Relaxed point defects in HfNI (Pmmn)

Each is one defect in a periodic cell, named by the atoms that it adds and removes. Nearby atoms may have rearranged, and its site needn't be the most stable one. Unless it was free, the lattice is the bulk crystal's, which may come from another functional.

One N vacancy (Hf16I16N15, charge +3), relaxed in r2SCAN+rVV10:
47
Lattice="7.3984 8.1854 0 7.3984 -8.1854 0 7.3984 0 -9.4074" pbc="T T T"
N 11.938 -5.117 -9.196
N 12.024 -1.025 -9.166
N 19.42 -1.025 -9.165
N 12.107 3.068 -9.194
N 15.722 3.069 -9.158
N 8.323 -1.039 -9.103
N 15.722 -1.006 -9.104
Hf 12 -3.08 -8.548
Hf 15.724 -2.862 -8.495
Hf 8.323 0.816 -8.493
Hf 12.043 1.032 -8.547
Hf 19.401 1.033 -8.546
Hf 15.722 1.05 -8.543
Hf 12.043 5.105 -8.545
Hf 15.722 5.086 -8.545
I 10.188 -3.059 -6.295
I 13.865 -3.108 -6.276
I 6.459 0.978 -6.269
I 10.186 1.048 -6.272
I 13.859 1.011 -6.296
I 17.584 1.069 -6.293
I 13.863 5.067 -6.295
I 10.187 5.153 -6.27
I 12.087 -5.104 -3.23
I 8.322 3.064 -3.159
I 11.95 3.085 -3.235
I 4.623 -1.003 -3.105
I 8.323 -1.048 -3.09
I 12.025 -1.002 -3.104
I 15.72 -1.021 -3.089
I 8.327 -5.129 -2.966
Hf 6.194 -5.115 -1.001
Hf 10.453 -5.118 -1
Hf 2.791 -1.041 -0.851
Hf 6.458 -1.005 -0.851
Hf 10.19 -1.004 -0.851
Hf 13.856 -1.043 -0.85
Hf 6.535 3.068 -0.876
Hf 10.112 3.068 -0.877
N 6.491 1.003 -0.274
N 10.156 1.003 -0.273
N 6.49 5.135 -0.274
N 10.156 5.134 -0.275
N 6.565 -7.031 -0.209
N 6.566 -3.199 -0.213
N 10.081 -3.201 -0.212
N 2.685 1.151 -0.213

One N vacancy (Hf16I16N15, charge +1), relaxed in r2SCAN+rVV10:
47
Lattice="7.3984 8.1854 0 7.3984 -8.1854 0 7.3984 0 -9.4074" pbc="T T T"
N 11.998 -5.115 -9.183
N 12.022 -1.022 -9.154
N 19.422 -1.022 -9.155
N 12.048 3.071 -9.181
N 15.722 3.07 -9.157
N 8.323 -1.007 -9.116
N 15.722 -1.038 -9.118
Hf 12.012 -3.075 -8.572
Hf 15.721 -2.997 -8.553
Hf 8.322 0.952 -8.553
Hf 12.034 1.032 -8.573
Hf 15.722 1.031 -8.577
Hf 19.41 1.032 -8.573
Hf 12.034 5.111 -8.573
Hf 15.722 5.108 -8.577
I 10.174 -3.072 -6.303
I 13.868 -3.088 -6.291
I 6.468 1.014 -6.291
I 10.178 1.027 -6.293
I 13.871 1.018 -6.305
I 17.571 1.028 -6.306
I 10.179 5.115 -6.292
I 13.872 5.104 -6.305
I 8.324 -5.128 -3.078
I 12.027 -5.111 -3.142
I 8.32 -1.053 -3.097
I 4.628 -1.019 -3.099
I 12.029 -1.017 -3.1
I 15.718 -1.008 -3.095
I 8.321 3.067 -3.138
I 12.02 3.072 -3.142
Hf 6.395 -5.114 -0.885
Hf 10.255 -5.115 -0.886
Hf 6.493 3.07 -0.852
Hf 10.154 3.07 -0.852
Hf 2.781 -1.016 -0.828
Hf 6.467 -1.028 -0.829
Hf 10.18 -1.028 -0.83
Hf 13.866 -1.017 -0.829
N 6.483 1.015 -0.268
N 10.164 1.014 -0.268
N 6.485 5.126 -0.268
N 10.163 5.126 -0.267
N 6.509 -3.113 -0.234
N 10.137 -3.114 -0.232
N 2.737 1.07 -0.233
N 13.909 1.071 -0.234

One N vacancy (Hf16I16N15, charge +2, atomic moments summing to 0.5 μB), relaxed in r2SCAN+rVV10:
47
Lattice="7.3984 8.1854 0 7.3984 -8.1854 0 7.3984 0 -9.4074" pbc="T T T"
N 11.975 -5.125 -9.204
N 12.023 -1.035 -9.182
N 19.417 -1.035 -9.18
N 12.067 3.059 -9.203
N 15.721 3.068 -9.163
N 8.32 -1.027 -9.132
N 15.723 -1.022 -9.128
Hf 11.998 -3.072 -8.563
Hf 12.039 1.022 -8.564
Hf 19.413 1.028 -8.552
Hf 12.04 5.107 -8.552
Hf 15.723 5.093 -8.552
Hf 15.739 -2.931 -8.531
Hf 8.308 0.877 -8.532
Hf 15.72 1.033 -8.546
I 13.923 -3.589 -6.342
I 10.217 -2.669 -6.304
I 6.464 0.561 -6.29
I 13.866 0.62 -6.302
I 17.588 1.431 -6.304
I 10.167 1.509 -6.338
I 13.889 4.705 -6.31
I 10.214 5.57 -6.292
I 12.038 -4.764 -3.152
I 8.312 -1.35 -3.087
I 15.698 -1.334 -3.09
I 4.603 -0.673 -3.095
I 12.009 -0.662 -3.093
I 8.306 2.74 -3.125
I 11.977 3.419 -3.149
I 8.308 -5.422 -3.029
Hf 6.305 -5.095 -0.93
Hf 10.336 -5.119 -0.925
Hf 6.512 3.061 -0.859
Hf 10.134 3.068 -0.858
Hf 2.782 -1.022 -0.849
Hf 6.464 -1.023 -0.848
Hf 10.188 -1.004 -0.843
Hf 13.861 -1.038 -0.845
N 10.161 5.118 -0.25
N 10.115 -3.16 -0.205
N 6.526 -3.132 -0.229
N 6.489 1.011 -0.248
N 10.159 1.001 -0.245
N 2.725 1.071 -0.224
N 13.929 1.102 -0.202
N 6.487 5.129 -0.247

One I vacancy (Hf16I15N16, charge +1), relaxed in r2SCAN+rVV10:
47
Lattice="7.3984 8.1854 0 7.3984 -8.1854 0 7.3984 0 -9.4074" pbc="T T T"
N 15.723 3.07 -9.344
N 15.722 -5.116 -9.162
N 8.324 -1.047 -9.176
N 15.721 -1 -9.173
N 12.057 -5.116 -9.118
N 12.024 -1.024 -9.149
N 19.421 -1.023 -9.147
N 11.989 3.07 -9.117
Hf 12.05 -3.042 -8.553
Hf 15.722 -3.041 -8.585
Hf 8.324 0.994 -8.586
Hf 11.995 0.995 -8.555
Hf 15.723 1.048 -8.614
Hf 19.449 0.996 -8.551
Hf 11.995 5.143 -8.552
Hf 15.722 5.091 -8.614
I 10.163 -3.139 -6.309
I 13.887 -3.014 -6.297
I 10.159 0.958 -6.298
I 17.56 0.99 -6.304
I 6.497 1.054 -6.294
I 13.885 1.081 -6.304
I 10.153 5.072 -6.294
I 13.888 5.143 -6.307
I 12.267 -5.114 -3.163
I 11.777 3.067 -3.158
I 8.322 -5.107 -3.13
I 15.72 -1.295 -3.117
I 4.629 -1.02 -3.12
I 12.022 -1.026 -3.119
I 8.318 -0.732 -3.111
Hf 6.498 -5.116 -0.827
Hf 10.149 -5.115 -0.826
Hf 2.782 -1.044 -0.842
Hf 6.468 -1.001 -0.842
Hf 10.179 -1.003 -0.84
Hf 13.866 -1.044 -0.841
Hf 6.346 3.069 -0.769
Hf 10.302 3.069 -0.771
N 6.481 -3.062 -0.268
N 10.165 -3.061 -0.267
N 2.768 1.016 -0.269
N 13.879 1.015 -0.268
N 6.442 1.027 -0.237
N 10.208 1.028 -0.237
N 6.44 5.111 -0.238
N 10.206 5.112 -0.24

One Hf vacancy (Hf15I16N16, charge -4), loosely relaxed in r2SCAN+rVV10:
47
Lattice="7.3984 8.1854 0 7.3984 -8.1854 0 7.3984 0 -9.4074" pbc="T T T"
N 15.72 -5.018 -9.226
N 8.322 -1.13 -9.229
N 15.72 -1.017 -9.151
N 15.72 3.056 -9.155
N 12.018 -5.107 -9.104
N 12.022 -1.038 -9.103
N 19.417 -1.039 -9.104
N 12.024 3.079 -9.106
Hf 12.021 -3.073 -8.587
Hf 15.72 -3.096 -8.602
Hf 11.937 1.021 -8.598
Hf 15.72 1.021 -8.588
Hf 19.503 1.019 -8.597
Hf 12.02 5.112 -8.587
Hf 15.72 5.135 -8.606
I 10.211 1.032 -6.353
I 13.874 -3.094 -6.283
I 10.171 -3.047 -6.286
I 6.444 1.01 -6.347
I 13.896 1.005 -6.292
I 17.54 1.043 -6.29
I 10.157 5.123 -6.279
I 13.871 5.106 -6.285
I 8.328 -5.116 -3.141
I 12.04 -5.099 -3.079
I 4.64 -1.075 -3.084
I 12.008 -1.075 -3.088
I 8.311 -0.995 -3.095
I 15.723 -0.999 -3.13
I 8.328 3.062 -3.098
I 11.985 3.087 -3.082
Hf 6.542 -5.186 -0.778
Hf 10.1 -5.186 -0.778
Hf 2.702 -0.961 -0.78
Hf 6.44 -1.023 -0.778
Hf 10.202 -1.024 -0.781
Hf 13.941 -0.96 -0.78
Hf 6.441 3.062 -0.784
Hf 10.202 3.061 -0.783
N 3 1.019 -0.49
N 13.643 1.019 -0.488
N 6.449 -3.05 -0.241
N 10.193 -3.051 -0.242
N 6.473 1.02 -0.243
N 10.17 1.019 -0.242
N 6.447 5.089 -0.244
N 10.195 5.088 -0.244

One Hf vacancy (Hf15I16N16, charge -3, atomic moments summing to 0.7 μB), relaxed in r2SCAN+rVV10:
47
Lattice="7.3984 8.1854 0 7.3984 -8.1854 0 7.3984 0 -9.4074" pbc="T T T"
N 15.72 -5.021 -9.221
N 8.321 -1.127 -9.225
N 15.719 3.055 -9.15
N 12.018 -5.106 -9.112
N 12.025 -1.04 -9.112
N 15.719 -1.016 -9.149
N 19.414 -1.04 -9.113
N 12.024 3.08 -9.113
Hf 12.02 -3.073 -8.583
Hf 15.72 -3.093 -8.597
Hf 11.954 1.02 -8.637
Hf 15.72 1.02 -8.604
Hf 19.486 1.019 -8.637
Hf 12.021 5.112 -8.584
Hf 15.719 5.132 -8.597
I 13.882 -3.091 -6.279
I 10.157 -3.048 -6.281
I 6.448 1.016 -6.312
I 10.197 1.03 -6.31
I 10.159 5.116 -6.279
I 13.882 5.118 -6.278
I 13.89 1.015 -6.228
I 17.551 1.026 -6.23
I 8.32 -5.107 -3.138
I 12.037 -5.105 -3.104
I 4.647 -1.088 -3.103
I 12.014 -1.086 -3.101
I 8.309 -0.991 -3.092
I 15.712 -0.992 -3.14
I 8.321 3.078 -3.09
I 12.002 3.08 -3.103
Hf 6.544 -5.176 -0.79
Hf 10.098 -5.175 -0.79
Hf 2.701 -0.971 -0.792
Hf 6.445 -1.035 -0.788
Hf 10.197 -1.035 -0.79
Hf 13.942 -0.971 -0.791
Hf 6.445 3.074 -0.79
Hf 10.197 3.074 -0.789
N 2.993 1.019 -0.479
N 13.65 1.018 -0.479
N 6.452 -3.054 -0.242
N 10.191 -3.054 -0.242
N 6.478 1.02 -0.243
N 10.164 1.02 -0.242
N 6.45 5.093 -0.243
N 10.192 5.093 -0.242

One interstitial N atom (Hf16I16N17, charge +1), loosely relaxed in r2SCAN+rVV10:
49
Lattice="7.3984 8.1854 0 7.3984 -8.1854 0 7.3984 0 -9.4074" pbc="T T T"
N 11.996 -5.115 -9.209
N 8.324 -1.042 -9.173
N 12.024 -1.022 -9.182
N 15.723 -1.002 -9.174
N 19.422 -1.023 -9.183
N 12.051 3.07 -9.209
N 15.723 3.071 -9.197
N 15.722 -5.116 -9.149
Hf 12.01 -3.056 -8.596
Hf 15.724 -3.016 -8.583
Hf 8.324 0.972 -8.58
Hf 12.036 1.012 -8.594
Hf 15.723 1.025 -8.598
Hf 19.41 1.012 -8.594
Hf 12.037 5.13 -8.594
Hf 15.723 5.114 -8.597
N 15.725 -5.112 -7.811
I 10.172 -3.123 -6.321
I 13.831 -2.917 -6.296
I 6.44 0.851 -6.293
I 10.21 0.855 -6.293
I 13.886 1.066 -6.323
I 17.563 1.077 -6.324
I 13.877 5.052 -6.32
I 10.217 5.282 -6.295
I 12.046 -5.054 -3.18
I 8.317 3.02 -3.179
I 12.009 3.134 -3.178
I 8.318 -5.17 -3.103
I 8.326 -1.1 -3.134
I 15.725 -1.063 -3.133
I 4.622 -0.953 -3.135
I 12.02 -0.953 -3.136
Hf 6.333 -5.113 -0.929
Hf 10.316 -5.113 -0.929
Hf 2.773 -1.025 -0.859
Hf 6.477 -1.019 -0.861
Hf 10.173 -1.019 -0.861
Hf 13.876 -1.025 -0.86
Hf 6.506 3.07 -0.872
Hf 10.143 3.07 -0.874
N 6.478 -3.099 -0.272
N 10.171 -3.1 -0.272
N 6.477 1.021 -0.29
N 10.172 1.021 -0.29
N 2.771 1.055 -0.269
N 13.877 1.054 -0.27
N 6.477 5.12 -0.289
N 10.172 5.121 -0.29

One interstitial N atom (Hf16I16N17, charge +3), loosely relaxed in r2SCAN+rVV10:
49
Lattice="7.3984 8.1854 0 7.3984 -8.1854 0 7.3984 0 -9.4074" pbc="T T T"
N 15.722 3.068 -9.274
N 11.999 -5.12 -9.234
N 8.318 -1.121 -9.244
N 12.029 -1.034 -9.249
N 19.416 -1.035 -9.243
N 15.727 -0.928 -9.244
N 12.047 3.058 -9.231
Hf 12.001 -3.054 -8.606
Hf 12.034 1.008 -8.605
Hf 19.423 1.019 -8.603
Hf 15.726 1.074 -8.625
Hf 12.033 5.119 -8.599
Hf 15.72 5.055 -8.627
N 15.729 -5.119 -8.538
Hf 15.724 -2.752 -8.523
Hf 8.323 0.7 -8.525
N 15.73 -5.122 -7.371
I 10.153 -2.853 -6.365
I 13.909 0.817 -6.368
I 17.587 1.326 -6.374
I 13.877 4.822 -6.374
I 13.818 -3.138 -6.275
I 6.456 0.674 -6.285
I 10.25 1.099 -6.274
I 10.204 5.454 -6.283
I 12.009 -4.783 -3.189
I 8.318 -1.352 -3.17
I 15.711 -1.317 -3.168
I 4.606 -0.681 -3.175
I 12.031 -0.683 -3.177
I 8.312 2.776 -3.205
I 12.031 3.396 -3.189
I 8.31 -5.418 -3.016
Hf 6.302 -5.092 -0.947
Hf 10.344 -5.114 -0.944
Hf 2.796 -1.055 -0.937
Hf 13.848 -1.065 -0.934
Hf 6.449 -0.984 -0.941
Hf 10.204 -0.976 -0.936
Hf 6.492 3.062 -0.939
Hf 10.155 3.069 -0.939
N 6.462 1.021 -0.32
N 10.195 1.02 -0.32
N 6.453 5.111 -0.315
N 10.187 5.11 -0.318
N 6.562 -3.12 -0.241
N 10.073 -3.142 -0.233
N 2.697 1.053 -0.233
N 13.968 1.076 -0.226

One interstitial N atom (Hf16I16N17, charge -1), relaxed in r2SCAN+rVV10:
49
Lattice="7.3984 8.1854 0 7.3984 -8.1854 0 7.3984 0 -9.4074" pbc="T T T"
N 15.843 -5.1 -9.373
N 12.067 3.07 -9.162
N 11.985 -5.115 -9.055
N 8.332 -1.008 -9.083
N 12.04 -1.008 -9.112
N 15.737 -1.022 -9.107
N 19.442 -1.031 -9.1
N 15.743 3.076 -9.103
Hf 15.723 -3.119 -8.534
Hf 12.052 -3.049 -8.519
Hf 12.044 1.033 -8.545
Hf 15.739 1.014 -8.528
Hf 19.445 1.019 -8.51
Hf 8.316 1.101 -8.513
Hf 12.045 5.118 -8.544
Hf 15.74 5.127 -8.52
N 14.955 -5.103 -8.184
I 13.849 -2.603 -6.251
I 10.181 0.779 -6.261
I 13.858 1.347 -6.268
I 10.18 4.851 -6.266
I 13.877 5.26 -6.251
I 10.179 -3.34 -6.24
I 17.53 0.754 -6.246
I 6.403 0.928 -6.191
I 8.338 -5.421 -3.099
I 12.118 -4.79 -3.125
I 8.346 -1.325 -3.056
I 8.361 2.748 -3.064
I 15.744 -1.332 -3.041
I 4.634 -0.723 -3.045
I 12.049 -0.71 -3.047
I 12.021 3.375 -3.029
Hf 10.292 -5.112 -0.882
Hf 2.783 -1.005 -0.753
Hf 6.503 -1.017 -0.785
Hf 10.193 -1.028 -0.767
Hf 13.905 -1.015 -0.769
Hf 6.525 3.075 -0.792
Hf 10.198 3.075 -0.751
Hf 6.466 -5.113 -0.715
N 10.223 -3.068 -0.221
N 6.461 -3.035 -0.241
N 2.812 1.042 -0.203
N 6.5 1.031 -0.204
N 10.187 1.022 -0.186
N 13.859 1 -0.23
N 6.5 5.11 -0.197
N 10.186 5.136 -0.179

One interstitial N atom (Hf16I16N17, charge -3), loosely relaxed in r2SCAN+rVV10:
49
Lattice="7.3984 8.1854 0 7.3984 -8.1854 0 7.3984 0 -9.4074" pbc="T T T"
N 12.103 3.069 -9.152
N 11.946 -5.117 -9.149
N 12.018 -1.023 -9.082
N 15.723 -1.044 -9.052
N 19.43 -1.022 -9.069
N 15.723 3.074 -9.112
N 8.325 -0.993 -9.044
Hf 15.724 -3.51 -8.451
Hf 12.014 -3.087 -8.541
Hf 12.025 1.05 -8.549
Hf 15.721 0.988 -8.545
Hf 19.418 1.051 -8.539
Hf 8.324 1.485 -8.458
Hf 12.037 5.096 -8.537
Hf 15.725 5.15 -8.543
N 15.721 -5.107 -7.331
I 10.153 -3.278 -6.256
I 17.523 1.006 -6.261
I 13.877 1.199 -6.27
I 13.772 -2.703 -6.241
I 10.263 0.671 -6.247
I 6.35 0.812 -6.221
I 13.934 5.105 -6.246
I 10.303 5.343 -6.224
I 8.336 -5.477 -3.382
I 12.136 -4.772 -3.171
I 11.928 3.409 -3.17
I 8.327 2.703 -3.107
I 8.331 -1.422 -2.997
I 15.724 -1.308 -3.004
I 4.633 -0.704 -2.994
I 12.019 -0.696 -2.988
Hf 6.384 -5.112 -0.999
Hf 10.265 -5.111 -1.003
Hf 6.515 3.071 -0.784
Hf 10.135 3.067 -0.782
Hf 6.515 -1.093 -0.689
Hf 10.135 -1.094 -0.683
Hf 2.727 -0.955 -0.69
Hf 13.922 -0.953 -0.685
N 8.325 -5.08 -0.47
N 6.408 -3.143 -0.203
N 10.245 -3.142 -0.201
N 6.494 1.008 -0.224
N 10.152 1.009 -0.219
N 2.822 1.108 -0.216
N 13.824 1.107 -0.21
N 6.501 5.132 -0.223
N 10.152 5.133 -0.224

One interstitial N atom (Hf16I16N17, charge +2, atomic moments summing to 0.7 μB), loosely relaxed in r2SCAN+rVV10:
49
Lattice="7.3984 8.1854 0 7.3984 -8.1854 0 7.3984 0 -9.4074" pbc="T T T"
N 15.724 3.069 -9.251
N 12.004 -5.121 -9.223
N 8.312 -1.084 -9.209
N 12.025 -1.033 -9.225
N 15.735 -0.963 -9.209
N 19.417 -1.032 -9.233
N 12.039 3.059 -9.221
N 15.724 -5.116 -8.929
Hf 12.006 -3.053 -8.602
Hf 12.03 1.007 -8.602
Hf 19.418 1.012 -8.596
Hf 15.729 1.054 -8.608
Hf 12.037 5.127 -8.597
Hf 15.72 5.077 -8.612
Hf 15.767 -2.856 -8.536
Hf 8.281 0.807 -8.538
N 15.73 -5.119 -7.684
I 10.169 -2.705 -6.351
I 13.902 0.655 -6.357
I 13.879 4.686 -6.354
I 13.833 -3.349 -6.293
I 6.444 0.526 -6.305
I 10.243 1.301 -6.298
I 17.59 1.447 -6.349
I 10.23 5.6 -6.315
I 11.987 -4.774 -3.151
I 15.705 -1.347 -3.151
I 12.017 -0.665 -3.162
I 8.319 2.759 -3.185
I 12.024 3.419 -3.154
I 8.311 -1.365 -3.147
I 4.601 -0.653 -3.138
I 8.318 -5.435 -3.038
Hf 6.345 -5.1 -0.898
Hf 10.301 -5.106 -0.894
Hf 13.856 -1.056 -0.905
Hf 2.78 -1.033 -0.893
Hf 6.468 -1.009 -0.893
Hf 10.196 -0.985 -0.908
Hf 6.491 3.058 -0.908
Hf 10.159 3.072 -0.91
N 6.473 1.023 -0.287
N 10.187 1.022 -0.296
N 6.464 5.112 -0.292
N 10.18 5.109 -0.291
N 6.534 -3.095 -0.235
N 10.136 -3.098 -0.247
N 2.722 1.035 -0.229
N 13.909 1.042 -0.242

One interstitial N atom (Hf16I16N17, charge -2, atomic moments summing to 0.7 μB), loosely relaxed in r2SCAN+rVV10:
49
Lattice="7.3984 8.1854 0 7.3984 -8.1854 0 7.3984 0 -9.4074" pbc="T T T"
N 11.974 -5.117 -9.135
N 8.325 -0.987 -9.058
N 12.021 -1.024 -9.085
N 15.724 -1.049 -9.063
N 19.428 -1.024 -9.072
N 12.078 3.069 -9.137
N 15.724 3.075 -9.101
Hf 15.724 -3.349 -8.522
Hf 12.022 -3.08 -8.531
Hf 12.022 1.041 -8.538
Hf 15.723 0.991 -8.531
Hf 19.424 1.041 -8.53
Hf 8.324 1.316 -8.528
Hf 12.029 5.103 -8.526
Hf 15.725 5.147 -8.528
N 15.713 -5.111 -7.512
I 17.546 0.989 -6.252
I 13.861 1.189 -6.264
I 10.158 -3.252 -6.248
I 13.812 -2.747 -6.241
I 10.228 0.708 -6.249
I 6.386 0.853 -6.221
I 13.916 5.129 -6.238
I 10.252 5.291 -6.223
I 8.331 -5.445 -3.317
I 12.126 -4.789 -3.148
I 8.332 2.725 -3.078
I 11.936 3.398 -3.143
I 8.329 -1.374 -3.013
I 15.72 -1.319 -3.013
I 4.629 -0.72 -3.013
I 12.024 -0.715 -3.006
Hf 6.391 -5.111 -0.959
Hf 10.262 -5.111 -0.964
Hf 6.507 3.07 -0.77
Hf 10.146 3.068 -0.768
Hf 6.501 -1.064 -0.716
Hf 10.151 -1.065 -0.711
Hf 2.745 -0.982 -0.717
Hf 13.905 -0.981 -0.712
N 8.328 -5.093 -0.379
N 6.428 -3.118 -0.21
N 10.226 -3.117 -0.207
N 6.49 1.012 -0.208
N 10.159 1.014 -0.204
N 2.811 1.08 -0.221
N 13.837 1.078 -0.216
N 6.494 5.127 -0.204
N 10.159 5.13 -0.206

One interstitial I atom (Hf16I17N16, charge +1), relaxed in r2SCAN+rVV10:
49
Lattice="7.3984 8.1854 0 7.3984 -8.1854 0 7.3984 0 -9.4074" pbc="T T T"
N 12.053 -5.248 -9.105
N 15.759 -5.24 -9.103
N 12.036 -1.154 -9.113
N 8.36 -1.139 -9.104
N 15.774 -1.146 -9.113
N 19.454 -1.146 -9.105
N 12.041 2.945 -9.111
N 15.774 2.952 -9.106
Hf 12.03 -3.201 -8.538
Hf 15.78 -3.207 -8.542
Hf 8.354 0.897 -8.522
Hf 12.02 0.902 -8.498
Hf 15.794 0.895 -8.498
Hf 19.459 0.901 -8.522
Hf 12.035 5.007 -8.542
Hf 15.779 5 -8.54
I 13.918 -3.63 -6.224
I 10.21 -3.184 -6.239
I 13.937 -0.523 -6.157
I 6.515 0.879 -6.247
I 10.241 0.892 -6.215
I 17.583 0.9 -6.215
I 13.882 2.244 -6.177
I 10.207 5 -6.245
I 13.9 5.383 -6.227
I 8.361 -5.583 -3.026
I 12.067 -4.914 -3.031
I 8.344 -1.473 -3.033
I 15.765 -1.542 -3.025
I 4.666 -0.76 -3.031
I 12.043 -0.792 -3.022
I 8.346 2.576 -3.031
I 12.054 3.363 -3.025
Hf 6.507 -5.234 -0.768
Hf 10.215 -5.246 -0.78
Hf 13.909 -1.151 -0.771
Hf 2.816 -1.14 -0.785
Hf 6.508 -1.138 -0.75
Hf 10.199 -1.141 -0.781
Hf 10.198 2.939 -0.782
Hf 6.508 2.934 -0.748
N 6.508 -3.184 -0.163
N 10.208 -3.194 -0.211
N 2.819 0.898 -0.176
N 10.197 0.9 -0.177
N 13.907 0.9 -0.189
N 6.508 4.984 -0.171
N 10.206 4.992 -0.203
N 6.509 0.897 -0.083

One interstitial I atom (Hf16I17N16, charge -1), relaxed in r2SCAN+rVV10:
49
Lattice="7.3984 8.1854 0 7.3984 -8.1854 0 7.3984 0 -9.4074" pbc="T T T"
N 12.01 -5.137 -9.215
N 12.039 -1.051 -9.24
N 15.729 -1.051 -9.169
N 8.33 -1.02 -9.185
N 19.439 -1.037 -9.228
N 12.046 3.049 -9.164
N 15.729 3.058 -9.182
Hf 12.03 -3.088 -8.625
Hf 15.742 -3.149 -8.56
Hf 12.028 0.988 -8.585
Hf 15.728 0.998 -8.603
Hf 19.429 1.013 -8.626
Hf 8.345 1.063 -8.568
Hf 12.035 5.125 -8.576
Hf 15.734 5.103 -8.607
I 9.232 3.052 -6.594
I 10.179 -3.472 -6.37
I 10.35 -0.024 -6.391
I 17.544 1.291 -6.367
I 13.801 -2.763 -6.323
I 17.862 -2.102 -6.328
I 6.392 0.721 -6.324
I 13.862 1.154 -6.313
I 13.932 4.979 -6.314
I 8.335 -5.488 -3.203
I 11.962 3.423 -3.185
I 12.048 -4.757 -3.124
I 8.347 -1.438 -3.121
I 15.744 -1.385 -3.132
I 12.049 -0.691 -3.111
I 4.648 -0.639 -3.113
I 8.284 2.63 -3.087
Hf 6.462 -5.134 -0.937
Hf 10.198 -5.129 -0.879
Hf 10.163 3.051 -0.858
Hf 6.496 -1.055 -0.846
Hf 10.168 -1.056 -0.836
Hf 2.768 -1.028 -0.848
Hf 13.896 -1.026 -0.849
Hf 6.476 3.054 -0.822
N 6.479 -3.101 -0.264
N 6.48 0.996 -0.254
N 10.168 0.995 -0.291
N 13.878 1.024 -0.273
N 6.488 5.108 -0.263
N 10.171 5.11 -0.296
N 10.191 -3.104 -0.222
N 2.786 1.029 -0.243
N 8.292 -5.122 -0.011

One interstitial Hf atom (Hf17I16N16, charge +4), loosely relaxed in r2SCAN+rVV10:
49
Lattice="7.3984 8.1854 0 7.3984 -8.1854 0 7.3984 0 -9.4074" pbc="T T T"
N 15.724 3.066 -9.342
N 8.325 -1.11 -9.219
N 12.021 -1.022 -9.197
N 19.427 -1.021 -9.196
N 15.723 -0.936 -9.222
N 12.01 -5.115 -9.135
N 12.039 3.07 -9.132
Hf 15.723 5.061 -8.65
Hf 11.958 -3.043 -8.599
Hf 15.723 -2.857 -8.588
Hf 8.325 0.811 -8.581
Hf 12.088 0.994 -8.596
Hf 19.36 0.996 -8.596
Hf 15.724 1.075 -8.646
Hf 12.091 5.143 -8.598
N 15.729 -5.113 -8.379
Hf 8.33 3.073 -6.363
I 10.165 -3.071 -6.342
I 13.883 1.014 -6.34
I 17.566 1.024 -6.342
I 13.885 5.109 -6.341
I 13.85 -2.986 -6.135
I 6.456 0.946 -6.125
I 10.198 0.943 -6.123
I 10.196 5.208 -6.137
I 8.323 3.191 -3.276
I 4.63 -1.14 -3.16
I 12.023 -1.142 -3.163
I 8.323 -0.979 -3.159
I 15.717 -0.827 -3.153
I 11.926 -5.223 -3.081
I 12.125 2.956 -3.086
I 8.325 -4.996 -2.896
Hf 2.79 -1.036 -0.909
Hf 6.459 -1.013 -0.907
Hf 10.191 -1.013 -0.907
Hf 13.86 -1.036 -0.909
Hf 6.415 3.064 -0.911
Hf 10.234 3.064 -0.913
Hf 6.426 -5.117 -0.719
Hf 10.222 -5.118 -0.712
N 6.445 1.026 -0.317
N 10.206 1.027 -0.316
N 6.448 5.11 -0.324
N 10.202 5.11 -0.324
N 6.522 -3.066 -0.196
N 10.129 -3.064 -0.194
N 2.725 1.022 -0.194
N 13.926 1.024 -0.195

One interstitial Hf atom (Hf17I16N16, charge +3, atomic moments summing to 0.7 μB), loosely relaxed in r2SCAN+rVV10:
49
Lattice="7.3984 8.1854 0 7.3984 -8.1854 0 7.3984 0 -9.4074" pbc="T T T"
N 15.724 3.063 -9.338
N 8.325 -1.103 -9.219
N 12.019 -1.022 -9.185
N 19.429 -1.021 -9.185
N 15.724 -0.947 -9.216
N 12.022 -5.115 -9.132
N 12.027 3.07 -9.132
Hf 15.723 5.071 -8.657
N 15.724 -5.117 -8.606
Hf 11.968 -3.048 -8.601
Hf 15.724 -2.919 -8.575
Hf 8.325 0.873 -8.573
Hf 12.074 0.996 -8.596
Hf 19.374 0.997 -8.595
Hf 15.724 1.064 -8.647
Hf 12.08 5.138 -8.602
Hf 8.325 3.088 -6.4
I 10.154 -3.074 -6.34
I 13.886 1.019 -6.338
I 17.563 1.024 -6.337
I 13.894 5.108 -6.341
I 13.847 -2.986 -6.138
I 6.456 0.955 -6.131
I 10.197 0.957 -6.132
I 10.197 5.205 -6.141
I 8.323 3.26 -3.272
I 11.925 -5.306 -3.074
I 4.633 -1.221 -3.144
I 12.018 -1.222 -3.144
I 8.327 -0.88 -3.145
I 15.723 -0.753 -3.146
I 12.123 2.882 -3.076
I 8.325 -4.915 -2.914
Hf 2.781 -1.031 -0.891
Hf 6.467 -1.018 -0.885
Hf 10.184 -1.018 -0.884
Hf 13.869 -1.031 -0.892
Hf 6.413 3.06 -0.903
Hf 10.238 3.061 -0.904
Hf 6.473 -5.118 -0.696
Hf 10.178 -5.118 -0.695
N 6.443 1.027 -0.304
N 10.208 1.028 -0.304
N 6.448 5.105 -0.32
N 10.202 5.105 -0.32
N 6.504 -3.056 -0.192
N 10.146 -3.056 -0.192
N 2.74 1.012 -0.195
N 13.911 1.012 -0.195
